Relaxed structures: I41/amd YSi2(001) on Pmc21 AlInN2(100) [wurtzite (11-20)]

2 cells of YSi2(001) on 1 of AlInN2(100), with [110] along [001]; the film is strained by +3.1% and −4.0% in the plane and +0.9% along its normal. The learned potential PET-MAD placed the film on the substrate, for up to three pairs of terminations. DFT then relaxed up to 6 Å on each side of the interface, with the rest of the substrate held and the rest of the film rigid, and the same atoms of each slab alone.

The interface (12 Al, 12 In, 24 N, 16 Si and 8 Y atoms), relaxed in r2SCAN+rVV10:
72
Lattice="5.3682 0 0 0 5.7621 0 0 0 48" pbc="T T F"
N 1.823 2.096 7.447
N 4.508 3.668 7.445
Al 0.074 2.176 7.76
Al 2.759 3.588 7.761
In 2.658 0.976 9.031
In 5.342 4.79 9.032
N 4.833 1.093 9.153
N 2.15 4.671 9.154
N 1.902 2.084 10.741
N 4.587 3.679 10.74
Al 0.015 1.969 10.789
Al 2.7 3.794 10.789
In 2.688 1.014 12.402
N 4.87 1.093 12.402
In 0.004 4.748 12.402
N 2.185 4.669 12.402
Al 0.011 1.957 14.046
N 1.888 2.109 14.046
N 4.572 3.653 14.046
Al 2.695 3.805 14.046
In 2.688 1.014 15.69
N 4.87 1.093 15.69
In 0.004 4.748 15.69
N 2.185 4.669 15.69
Al 0.011 1.957 17.334
N 1.888 2.109 17.334
N 4.572 3.653 17.334
Al 2.695 3.805 17.334
In 2.688 1.014 18.978
N 4.87 1.093 18.978
In 0.004 4.748 18.978
N 2.185 4.669 18.978
Al 0.011 1.957 20.622
N 1.888 2.109 20.622
N 4.572 3.653 20.622
Al 2.695 3.805 20.622
N 4.854 1.095 22.249
N 2.17 4.678 22.236
In 2.675 1.013 22.289
In 5.361 4.758 22.283
Al 5.363 1.978 23.851
N 1.873 2.116 23.931
N 4.556 3.672 23.93
Al 2.678 3.813 23.85
N 2.11 4.736 25.402
N 4.798 1.089 25.452
In 2.559 1.179 25.746
In 5.234 4.63 25.742
Si 0.001 1.788 26.956
Si 2.541 4.232 27.041
Y 2.192 1.379 28.821
Y 4.901 4.147 28.791
Si 4.872 1.282 29.642
Si 2.207 4.236 29.641
Si 3.533 2.767 31.046
Si 0.85 5.628 31.05
Y 0.851 2.727 32.243
Y 3.535 5.618 32.281
Si 3.528 2.719 33.435
Si 0.844 5.6 33.435
Si 2.188 1.278 34.704
Si 4.872 4.159 34.704
Y 4.871 1.276 35.826
Y 2.187 4.157 35.826
Si 2.187 1.272 37.025
Si 4.871 4.153 37.025
Si 0.85 2.718 38.281
Si 3.534 5.599 38.281
Y 3.531 2.719 39.47
Y 0.847 5.6 39.47
Si 0.844 2.72 40.577
Si 3.528 5.601 40.577

The slab of Pmc21 AlInN2(100) [wurtzite (11-20)] alone (12 Al, 12 In and 24 N atoms), relaxed in r2SCAN+rVV10:
48
Lattice="5.3682 0 0 0 5.7621 0 0 0 32" pbc="T T F"
N 1.823 2.096 6.983
N 4.508 3.668 6.981
Al 0.074 2.176 7.296
Al 2.759 3.588 7.297
In 2.658 0.976 8.567
In 5.342 4.79 8.568
N 4.833 1.093 8.689
N 2.15 4.671 8.69
Al 0.015 1.969 10.325
N 1.902 2.084 10.277
N 4.587 3.679 10.277
Al 2.7 3.794 10.325
In 2.688 1.014 11.938
N 4.87 1.093 11.938
In 0.004 4.748 11.938
N 2.185 4.669 11.938
Al 0.011 1.957 13.582
N 1.888 2.109 13.582
N 4.572 3.653 13.582
Al 2.695 3.805 13.582
In 2.688 1.014 15.226
N 4.87 1.093 15.226
In 0.004 4.748 15.226
N 2.185 4.669 15.226
Al 0.011 1.957 16.87
N 1.888 2.109 16.87
N 4.572 3.653 16.87
Al 2.695 3.805 16.87
In 2.688 1.014 18.514
N 4.87 1.093 18.514
In 0.004 4.748 18.514
N 2.185 4.669 18.514
Al 0.011 1.957 20.158
N 1.888 2.109 20.158
N 4.572 3.653 20.158
Al 2.695 3.805 20.158
In 2.677 1.014 21.807
N 4.86 1.094 21.783
N 2.176 4.668 21.783
In 5.361 4.747 21.807
Al 5.353 1.944 23.46
N 1.865 2.118 23.478
N 4.549 3.643 23.479
Al 2.669 3.817 23.46
In 2.746 0.932 25.003
N 4.812 1.056 25.015
N 2.128 4.704 25.016
In 0.062 4.828 25.003

The strained slab of I41/amd YSi2(001) alone (16 Si and 8 Y atoms), relaxed in r2SCAN+rVV10:
24
Lattice="5.3682 0 0 0 5.7621 0 0 0 26.88" pbc="T T F"
Si 4.981 1.367 6.965
Si 2.298 4.248 6.965
Y 2.298 1.367 8.101
Y 4.982 4.248 8.101
Si 4.983 1.366 9.247
Si 2.299 4.247 9.247
Si 3.641 2.806 10.485
Si 0.957 5.687 10.485
Y 0.957 2.807 11.676
Y 3.641 5.688 11.676
Si 3.64 2.808 12.801
Si 0.956 5.689 12.801
Si 2.3 1.367 14.07
Si 4.984 4.248 14.07
Y 4.984 1.365 15.192
Y 2.3 4.246 15.192
Si 2.3 1.361 16.391
Si 4.984 4.242 16.391
Si 0.963 2.807 17.647
Si 3.647 5.688 17.647
Y 3.643 2.808 18.835
Y 0.959 5.689 18.835
Si 0.957 2.809 19.943
Si 3.641 5.69 19.943

The interface (12 Al, 12 In, 24 N, 16 Si and 8 Y atoms), relaxed in r2SCAN+rVV10:
72
Lattice="5.3682 0 0 0 5.7621 0 0 0 46.08" pbc="T T F"
N 4.811 1.071 6.622
N 2.125 4.695 6.624
In 2.756 0.914 6.663
In 0.07 4.851 6.661
Al 5.357 1.951 8.183
N 1.869 2.113 8.167
N 4.555 3.653 8.166
Al 2.674 3.813 8.183
In 2.675 1.01 9.846
N 4.859 1.095 9.85
In 5.359 4.753 9.847
N 2.175 4.669 9.851
Al 0.011 1.957 11.482
N 1.888 2.109 11.482
N 4.572 3.653 11.482
Al 2.695 3.805 11.482
In 2.688 1.014 13.126
N 4.87 1.093 13.126
In 0.004 4.748 13.126
N 2.185 4.669 13.126
Al 0.011 1.957 14.77
N 1.888 2.109 14.77
N 4.572 3.653 14.77
Al 2.695 3.805 14.77
In 2.688 1.014 16.414
N 4.87 1.093 16.414
In 0.004 4.748 16.414
N 2.185 4.669 16.414
Al 0.011 1.957 18.058
N 1.888 2.109 18.058
N 4.572 3.653 18.058
Al 2.695 3.805 18.058
In 2.688 1.014 19.702
N 4.87 1.093 19.702
In 0.004 4.748 19.702
N 2.185 4.669 19.702
Al 0.017 1.975 21.322
Al 2.701 3.785 21.32
N 1.904 2.08 21.374
N 4.587 3.681 21.374
N 4.843 1.12 22.947
N 2.156 4.64 22.943
In 2.677 0.956 23.055
In 5.358 4.802 23.058
Al 2.717 3.657 24.443
Al 0.037 2.1 24.453
N 1.857 2.038 24.679
N 4.535 3.715 24.679
Si 4.462 1.167 26.549
Si 1.764 4.566 26.549
Y 1.818 1.586 27.038
Y 4.49 4.136 27.043
Si 4.618 1.353 28.768
Si 1.92 4.228 28.753
Si 3.368 2.896 29.941
Si 0.7 0.013 29.989
Y 0.682 2.875 31.182
Y 3.371 5.753 31.201
Si 3.366 2.86 32.282
Si 0.682 5.741 32.282
Si 2.026 1.419 33.552
Si 4.71 4.301 33.552
Y 4.71 1.417 34.673
Y 2.025 4.298 34.673
Si 2.025 1.413 35.873
Si 4.71 4.295 35.873
Si 0.688 2.859 37.129
Si 3.372 5.74 37.129
Y 3.369 2.86 38.317
Y 0.685 5.741 38.317
Si 0.682 2.861 39.425
Si 3.366 5.742 39.425
